Relaxed crystal structures

Gd2HgS4 (I-42d), relaxed in r2SCAN:
{"group": "I-42d", "cell": {"a": 9.256, "c": 8.297}, "sites": [["Hg", "4a", 0, 0, 0], ["Gd", "8d", 0.2686, 0.25, 0.125], ["S", "16e", 0.0503, 0.258, 0.8884]]}
